Relaxed structures: Fm-3m BaO(100) on Cmc21 SrBi2Ta2O9(100)

2 cells of BaO(100) on 1 of SrBi2Ta2O9(100), with [010] along [001]; the film is strained by +0.3% and +0.0% in the plane and +0.1% along its normal. The learned potential PET-MAD placed the film on the substrate, for up to three pairs of terminations. DFT then relaxed up to 6 Å on each side of the interface, with the rest of the substrate held and the rest of the film rigid, and the same atoms of each slab alone.

The strained slab of Fm-3m BaO(100) alone (14 Ba and 14 O atoms), relaxed in r2SCAN+rVV10:
28
Lattice="5.518 0 0 0 5.5331 0 0 0 30.24" pbc="T T F"
Ba 5.457 1.119 6.865
Ba 2.7 3.887 6.865
O 2.706 1.097 7.001
O 5.459 3.868 7.001
O 5.459 1.119 9.509
O 2.7 3.884 9.509
Ba 2.701 1.117 9.588
Ba 5.46 3.883 9.588
O 2.704 1.119 12.361
Ba 5.463 1.119 12.361
Ba 2.704 3.886 12.361
O 5.463 3.886 12.361
Ba 2.704 1.119 15.123
O 5.463 1.119 15.123
O 2.704 3.886 15.123
Ba 5.463 3.886 15.123
O 2.704 1.119 17.885
Ba 5.463 1.119 17.885
Ba 2.704 3.886 17.885
O 5.463 3.886 17.885
Ba 2.706 1.122 20.661
O 5.452 1.117 20.719
O 2.693 3.884 20.719
Ba 5.465 3.889 20.661
O 2.7 1.104 23.251
O 5.459 3.87 23.251
Ba 5.462 1.116 23.387
Ba 2.703 3.883 23.387
